Relaxed surfaces of Cr2WO6 (P42/mnm)

Miller indices refer to the conventional cell with roughly a = 4.6 Å, c = 8.9 Å. A slab's termination, or an adsorbate's site, needn't be the most stable one. Unless it was free, the lattice is the bulk crystal's, which may come from another functional.

A (110) slab with CH3 added as an adsorbate (1 C, 12 Cr, 3 H, 36 O and 6 W atoms, net moment 1 μB), relaxed in r2SCAN+U with the first 15 atoms held:
58
Lattice="6.4873 0 0 0 8.8923 0 0 0 25.1062" pbc="T T F"
O 6.48 0.003 6.108
O 3.239 2.971 6.824
O 3.234 5.927 6.824
W 6.48 0.003 7.818
W 3.236 4.449 7.843
O 1.255 4.449 7.923
O 5.218 4.449 7.922
O 1.28 1.459 8.019
O 5.191 1.459 8.016
O 1.282 7.439 8.016
O 5.194 7.439 8.019
Cr 3.237 1.6 8.218
Cr 6.48 2.969 8.167
Cr 6.48 5.929 8.167
Cr 3.237 7.298 8.217
O 3.237 0.003 9.347
O 3.237 3.082 9.348
O 3.238 5.816 9.348
O 6.48 0.015 9.993
O 6.481 2.951 10.022
O 6.477 5.953 10.043
W 3.236 0.003 11.28
O 1.979 1.424 11.32
O 4.492 1.424 11.322
Cr 6.48 1.436 11.267
Cr 3.236 3.005 11.3
O 1.919 4.448 11.309
O 4.553 4.447 11.312
W 6.48 4.448 11.301
Cr 3.236 5.889 11.302
O 1.981 7.477 11.317
O 4.493 7.477 11.32
Cr 6.479 7.492 11.26
O 6.485 2.952 12.588
O 6.478 5.951 12.56
O 6.48 0.027 12.674
O 3.234 3.085 13.277
O 3.235 5.8 13.281
O 3.234 8.882 13.298
Cr 3.232 1.587 14.381
Cr 6.48 2.959 14.428
Cr 6.48 5.888 14.413
Cr 3.233 7.288 14.393
O 1.277 1.427 14.602
O 5.19 1.429 14.597
O 1.274 7.443 14.61
O 5.196 7.442 14.605
W 6.475 8.865 14.567
O 1.258 4.429 14.691
O 5.212 4.429 14.691
W 3.235 4.433 14.766
O 3.238 2.952 15.8
O 3.23 5.918 15.792
O 6.467 0.089 16.48
H 5.621 1.855 17.118
H 0.921 1.756 17.232
C 6.472 1.192 17.338
H 6.382 0.856 18.372

A (110) slab with CH3 added as an adsorbate (1 C, 12 Cr, 3 H, 36 O and 6 W atoms, net moment 1 μB), relaxed in r2SCAN+U with the first 15 atoms held:
58
Lattice="6.4873 0 0 0 8.8923 0 0 0 25.1062" pbc="T T F"
O 6.48 0.003 6.108
O 3.239 2.971 6.824
O 3.234 5.927 6.824
W 6.48 0.003 7.818
W 3.236 4.449 7.843
O 1.255 4.449 7.923
O 5.218 4.449 7.922
O 1.28 1.459 8.019
O 5.191 1.459 8.016
O 1.282 7.439 8.016
O 5.194 7.439 8.019
Cr 3.237 1.6 8.218
Cr 6.48 2.969 8.167
Cr 6.48 5.929 8.167
Cr 3.237 7.298 8.217
O 3.237 0.002 9.337
O 3.237 3.086 9.342
O 3.238 5.812 9.342
O 6.48 0.003 10.004
O 6.479 3.013 10.034
O 6.475 5.887 10.035
W 3.235 0.002 11.317
O 1.977 1.431 11.3
O 4.493 1.428 11.306
Cr 6.481 1.413 11.28
Cr 3.234 3.002 11.308
O 4.558 4.448 11.297
W 6.478 4.449 11.319
O 1.911 4.451 11.293
Cr 3.236 5.894 11.307
O 1.979 7.466 11.298
O 4.496 7.469 11.306
Cr 6.481 7.484 11.278
O 6.487 0.006 12.641
O 6.484 3.028 12.555
O 6.47 5.872 12.563
O 3.225 3.093 13.263
O 3.235 5.799 13.262
O 3.226 8.89 13.267
Cr 3.224 1.606 14.394
Cr 6.466 2.986 14.445
Cr 3.221 7.278 14.399
Cr 6.471 5.935 14.45
O 1.261 1.524 14.58
O 5.184 1.523 14.56
O 1.287 7.368 14.572
O 5.161 7.384 14.612
W 6.462 8.883 14.596
O 1.255 4.458 14.698
O 5.194 4.458 14.701
W 3.225 4.448 14.771
O 3.225 2.969 15.802
O 3.216 5.919 15.806
O 0.059 0.043 16.475
H 1.328 1.519 17.143
C 0.732 0.68 17.523
H 1.396 8.861 18.022
H 0.011 1.049 18.256

A (110) slab with CH3 added as an adsorbate (1 C, 12 Cr, 3 H, 36 O and 6 W atoms, net moment 1 μB), relaxed in r2SCAN+U with the first 15 atoms held:
58
Lattice="6.4873 0 0 0 8.8923 0 0 0 25.1062" pbc="T T F"
O 6.48 0.003 6.108
O 3.239 2.971 6.824
O 3.234 5.927 6.824
W 6.48 0.003 7.818
W 3.236 4.449 7.843
O 1.255 4.449 7.923
O 5.218 4.449 7.922
O 1.28 1.459 8.019
O 5.191 1.459 8.016
O 1.282 7.439 8.016
O 5.194 7.439 8.019
Cr 3.237 1.6 8.218
Cr 6.48 2.969 8.167
Cr 6.48 5.929 8.167
Cr 3.237 7.298 8.217
O 3.236 0.002 9.324
O 3.236 3.087 9.342
O 3.237 5.81 9.344
O 6.48 0.006 10.001
O 6.481 3.022 10.037
O 6.478 5.875 10.038
W 3.235 0.001 11.308
O 1.98 1.436 11.286
O 4.491 1.433 11.285
Cr 6.479 1.387 11.314
Cr 3.239 2.987 11.283
O 1.915 4.436 11.3
O 4.557 4.439 11.301
W 6.48 4.446 11.295
Cr 3.235 5.892 11.304
O 1.984 7.463 11.306
O 4.488 7.462 11.308
Cr 6.478 7.516 11.312
O 6.478 0.007 12.63
O 6.479 3.038 12.587
O 6.476 5.877 12.56
O 3.235 0.047 13.241
O 3.245 3.039 13.279
O 3.23 5.736 13.266
Cr 6.477 5.962 14.421
Cr 3.238 1.546 14.465
Cr 6.473 2.986 14.457
Cr 3.24 7.46 14.507
O 1.27 1.484 14.617
O 5.201 1.482 14.619
W 3.225 4.423 14.621
O 1.256 7.461 14.635
O 5.218 7.458 14.641
O 1.264 4.483 14.694
O 5.207 4.487 14.712
W 6.486 0.02 14.841
O 3.242 3.005 15.765
O 3.249 5.927 15.913
O 6.479 0.033 16.557
H 4.826 6.451 17.146
C 3.829 6.006 17.213
H 3.893 5.007 17.647
H 3.2 6.643 17.836

A (110) slab with CH3 added as an adsorbate (1 C, 12 Cr, 3 H, 36 O and 6 W atoms, net moment 1 μB), relaxed in r2SCAN+U with the first 15 atoms held:
58
Lattice="6.4873 0 0 0 8.8923 0 0 0 25.1062" pbc="T T F"
O 6.48 0.003 6.108
O 3.239 2.971 6.824
O 3.234 5.927 6.824
W 6.48 0.003 7.818
W 3.236 4.449 7.843
O 1.255 4.449 7.923
O 5.218 4.449 7.922
O 1.28 1.459 8.019
O 5.191 1.459 8.016
O 1.282 7.439 8.016
O 5.194 7.439 8.019
Cr 3.237 1.6 8.218
Cr 6.48 2.969 8.167
Cr 6.48 5.929 8.167
Cr 3.237 7.298 8.217
O 3.235 0.003 9.329
O 3.236 3.088 9.343
O 3.236 5.809 9.343
O 6.486 0.007 9.995
O 0.002 3.027 10.037
O 6.486 5.87 10.036
W 3.241 0.002 11.303
O 1.986 1.43 11.305
O 4.496 1.426 11.291
Cr 6.485 1.388 11.307
Cr 3.242 2.991 11.298
O 1.922 4.446 11.328
O 4.561 4.448 11.311
W 6.484 4.447 11.307
Cr 3.241 5.906 11.302
O 1.986 7.469 11.297
O 4.497 7.468 11.288
Cr 6.483 7.511 11.301
O 6.478 0.002 12.622
O 6.482 3.025 12.577
O 6.478 5.886 12.56
O 3.298 3.017 13.263
O 3.256 5.856 13.267
O 3.25 8.881 13.268
Cr 3.247 1.581 14.449
Cr 0.009 5.94 14.425
Cr 3.251 7.324 14.396
Cr 6.479 2.993 14.45
O 1.277 1.456 14.59
O 5.2 1.459 14.645
O 1.3 7.447 14.594
O 5.2 7.453 14.6
W 3.241 4.406 14.672
O 1.251 4.474 14.692
O 5.229 4.483 14.708
W 0.008 0.015 14.798
O 3.162 2.95 15.79
O 3.285 5.995 15.915
O 0.017 8.853 16.517
H 4.93 6.745 16.952
C 4.053 6.114 17.114
H 4.362 5.122 17.447
H 3.426 6.577 17.877

A (110) slab with CH3 added as an adsorbate (1 C, 12 Cr, 3 H, 36 O and 6 W atoms, net moment 1 μB), relaxed in r2SCAN+U with the first 15 atoms held:
58
Lattice="6.4873 0 0 0 8.8923 0 0 0 25.1062" pbc="T T F"
O 6.48 0.003 6.108
O 3.239 2.971 6.824
O 3.234 5.927 6.824
W 6.48 0.003 7.818
W 3.236 4.449 7.843
O 1.255 4.449 7.923
O 5.218 4.449 7.922
O 1.28 1.459 8.019
O 5.191 1.459 8.016
O 1.282 7.439 8.016
O 5.194 7.439 8.019
Cr 3.237 1.6 8.218
Cr 6.48 2.969 8.167
Cr 6.48 5.929 8.167
Cr 3.237 7.298 8.217
O 3.237 0.002 9.324
O 3.238 3.088 9.342
O 3.238 5.81 9.344
O 6.48 0.007 10.001
O 6.481 3.024 10.036
O 6.477 5.876 10.038
W 3.236 0.003 11.308
O 1.982 1.437 11.284
O 4.493 1.435 11.286
Cr 6.481 1.388 11.314
Cr 3.24 2.989 11.284
O 1.917 4.439 11.3
O 4.559 4.44 11.304
W 6.482 4.447 11.295
Cr 3.237 5.893 11.304
O 1.986 7.464 11.304
O 4.49 7.464 11.309
Cr 6.48 7.519 11.312
O 6.483 0.009 12.629
O 6.484 3.039 12.587
O 6.48 5.877 12.561
O 3.236 0.049 13.241
O 3.244 3.041 13.28
O 3.231 5.739 13.269
Cr 6.482 5.962 14.421
Cr 3.239 1.548 14.466
Cr 6.477 2.986 14.456
Cr 3.24 7.461 14.503
O 1.273 1.485 14.62
O 5.203 1.484 14.615
W 3.229 4.423 14.621
O 1.26 7.463 14.633
O 5.221 7.458 14.635
O 1.267 4.48 14.696
O 5.212 4.488 14.707
W 6.485 0.02 14.84
O 3.247 3.007 15.769
O 3.242 5.924 15.911
O 6.478 0.034 16.557
C 3.66 5.996 17.271
H 4.644 6.467 17.328
H 3.703 4.992 17.695
H 2.943 6.6 17.829

A (110) slab with CH3 added as an adsorbate (1 C, 12 Cr, 3 H, 36 O and 6 W atoms, net moment 1 μB), relaxed in r2SCAN+U with the first 15 atoms held:
58
Lattice="6.4873 0 0 0 8.8923 0 0 0 25.1062" pbc="T T F"
O 6.48 0.003 6.108
O 3.239 2.971 6.824
O 3.234 5.927 6.824
W 6.48 0.003 7.818
W 3.236 4.449 7.843
O 1.255 4.449 7.923
O 5.218 4.449 7.922
O 1.28 1.459 8.019
O 5.191 1.459 8.016
O 1.282 7.439 8.016
O 5.194 7.439 8.019
Cr 3.237 1.6 8.218
Cr 6.48 2.969 8.167
Cr 6.48 5.929 8.167
Cr 3.237 7.298 8.217
O 3.236 0 9.327
O 3.236 3.088 9.341
O 3.237 5.811 9.344
O 6.48 0.002 10.006
O 6.482 3.019 10.037
O 6.478 5.891 10.042
O 1.973 1.427 11.284
O 4.498 1.427 11.283
Cr 6.481 1.419 11.271
Cr 3.237 2.988 11.315
O 1.906 4.44 11.297
O 4.568 4.439 11.296
W 6.48 4.452 11.312
Cr 3.237 5.878 11.318
O 1.977 7.461 11.308
O 4.497 7.461 11.308
Cr 6.479 7.488 11.28
W 3.236 8.89 11.316
O 6.479 0.024 12.646
O 6.482 3.027 12.568
O 6.477 5.883 12.575
O 3.236 0.038 13.235
O 3.236 3.056 13.259
O 3.238 5.738 13.253
Cr 3.236 1.595 14.425
Cr 6.48 3.001 14.444
Cr 6.479 5.927 14.454
Cr 3.236 7.449 14.538
W 6.479 0.014 14.597
O 1.266 1.474 14.569
O 5.204 1.475 14.568
O 1.243 7.483 14.637
O 5.229 7.482 14.633
O 1.239 4.47 14.701
W 3.236 4.525 14.731
O 5.234 4.47 14.704
O 3.238 3 15.748
O 3.232 5.918 15.852
O 6.473 0.182 16.494
H 0.87 1.939 17.095
H 5.559 1.928 17.089
C 6.461 1.334 17.292
H 6.46 1.048 18.344

A (110) slab with CH3 added as an adsorbate (1 C, 12 Cr, 3 H, 36 O and 6 W atoms, net moment 1 μB), relaxed in r2SCAN+U with the first 15 atoms held:
58
Lattice="6.4873 0 0 0 8.8923 0 0 0 25.1062" pbc="T T F"
O 6.48 0.003 6.108
O 3.239 2.971 6.824
O 3.234 5.927 6.824
W 6.48 0.003 7.818
W 3.236 4.449 7.843
O 1.255 4.449 7.923
O 5.218 4.449 7.922
O 1.28 1.459 8.019
O 5.191 1.459 8.016
O 1.282 7.439 8.016
O 5.194 7.439 8.019
Cr 3.237 1.6 8.218
Cr 6.48 2.969 8.167
Cr 6.48 5.929 8.167
Cr 3.237 7.298 8.217
O 3.236 0.001 9.334
O 3.236 3.092 9.338
O 3.237 5.809 9.34
O 6.481 0.001 10.008
O 6.484 3.019 10.038
O 6.48 5.884 10.04
Cr 6.479 1.432 11.271
O 1.977 1.5 11.33
O 4.499 1.5 11.326
Cr 3.238 3.003 11.303
O 1.896 4.454 11.307
O 4.579 4.453 11.304
W 6.481 4.45 11.306
Cr 3.237 5.909 11.305
O 1.956 7.391 11.338
O 4.515 7.388 11.335
Cr 6.481 7.465 11.273
W 3.237 8.888 11.27
O 6.482 3.033 12.59
O 6.479 5.86 12.604
O 6.478 0.019 12.666
O 3.242 3.117 13.287
O 3.24 5.778 13.296
O 3.241 8.876 13.309
Cr 3.24 1.59 14.35
Cr 6.483 2.965 14.448
Cr 3.241 7.285 14.381
Cr 6.483 5.887 14.462
O 1.277 1.437 14.573
O 5.202 1.437 14.583
O 1.273 7.437 14.612
O 5.209 7.433 14.612
W 6.484 8.87 14.552
O 1.251 4.432 14.747
W 3.239 4.434 14.783
O 5.229 4.433 14.751
O 3.24 2.939 15.797
O 3.235 5.924 15.802
O 6.482 0.122 16.466
H 5.532 1.83 17.101
H 0.838 1.884 17.111
C 6.445 1.249 17.291
H 6.451 0.943 18.339

A (110) slab with CH3 added as an adsorbate (1 C, 12 Cr, 3 H, 36 O and 6 W atoms, net moment 1 μB), relaxed in r2SCAN+U with the first 15 atoms held:
58
Lattice="6.4873 0 0 0 8.8923 0 0 0 25.1062" pbc="T T F"
O 6.48 0.003 6.108
O 3.239 2.971 6.824
O 3.234 5.927 6.824
W 6.48 0.003 7.818
W 3.236 4.449 7.843
O 1.255 4.449 7.923
O 5.218 4.449 7.922
O 1.28 1.459 8.019
O 5.191 1.459 8.016
O 1.282 7.439 8.016
O 5.194 7.439 8.019
Cr 3.237 1.6 8.218
Cr 6.48 2.969 8.167
Cr 6.48 5.929 8.167
Cr 3.237 7.298 8.217
O 3.237 0.003 9.347
O 3.236 3.082 9.348
O 3.237 5.816 9.348
O 6.481 0.015 9.993
O 6.482 2.951 10.022
O 6.478 5.954 10.043
W 3.237 0.003 11.28
O 1.98 1.424 11.321
O 4.492 1.424 11.32
Cr 6.481 1.436 11.266
Cr 3.237 3.004 11.3
O 1.919 4.448 11.311
O 4.554 4.447 11.31
W 6.48 4.449 11.301
Cr 3.237 5.89 11.302
O 1.981 7.477 11.318
O 4.494 7.477 11.318
Cr 6.48 7.491 11.26
O 6.483 2.952 12.587
O 6.478 5.951 12.56
O 6.48 0.027 12.675
O 3.238 3.084 13.276
O 3.236 5.801 13.281
O 3.237 8.881 13.299
Cr 3.236 1.586 14.379
Cr 6.48 2.957 14.426
Cr 6.479 5.887 14.414
Cr 3.237 7.287 14.394
O 1.28 1.428 14.596
O 5.192 1.427 14.598
O 1.276 7.441 14.61
O 5.198 7.441 14.61
W 6.48 8.865 14.565
O 1.259 4.428 14.69
O 5.212 4.428 14.69
W 3.236 4.432 14.765
O 3.238 2.951 15.797
O 3.233 5.916 15.792
O 6.482 0.101 16.478
H 0.887 1.823 17.154
H 5.583 1.825 17.152
C 6.478 1.212 17.325
H 6.474 0.882 18.365

A (110) slab (12 Cr, 36 O and 6 W atoms), relaxed in r2SCAN+U with the first 15 atoms held:
54
Lattice="6.4873 0 0 0 8.8923 0 0 0 25.1062" pbc="T T F"
O 6.48 0.003 6.108
O 3.239 2.971 6.824
O 3.234 5.927 6.824
W 6.48 0.003 7.818
W 3.236 4.449 7.843
O 1.255 4.449 7.923
O 5.218 4.449 7.922
O 1.28 1.459 8.019
O 5.191 1.459 8.016
O 1.282 7.439 8.016
O 5.194 7.439 8.019
Cr 3.237 1.6 8.218
Cr 6.48 2.969 8.167
Cr 6.48 5.929 8.167
Cr 3.237 7.298 8.217
O 3.237 0.003 9.333
O 3.236 3.087 9.343
O 3.237 5.811 9.342
O 6.48 0.003 9.995
O 6.482 3.023 10.036
O 6.478 5.873 10.036
W 3.237 0.003 11.303
O 1.982 1.432 11.304
O 4.49 1.431 11.304
Cr 6.481 1.389 11.303
Cr 3.237 3 11.302
O 1.914 4.449 11.302
O 4.559 4.449 11.302
W 6.48 4.448 11.302
Cr 3.236 5.899 11.303
O 1.984 7.467 11.303
O 4.491 7.467 11.303
Cr 6.48 7.508 11.302
O 6.48 0.002 12.609
O 6.482 3.023 12.57
O 6.478 5.875 12.569
O 3.236 0.002 13.274
O 3.236 3.086 13.263
O 3.237 5.81 13.263
Cr 3.236 1.599 14.387
Cr 6.48 2.969 14.439
Cr 6.48 5.929 14.437
Cr 3.236 7.296 14.388
O 1.279 1.459 14.585
O 5.192 1.459 14.587
O 1.281 7.44 14.587
O 5.194 7.44 14.585
O 1.255 4.449 14.683
O 5.218 4.449 14.682
W 6.48 0.003 14.787
W 3.236 4.448 14.762
O 3.239 2.97 15.781
O 3.234 5.927 15.78
O 6.48 0.007 16.498
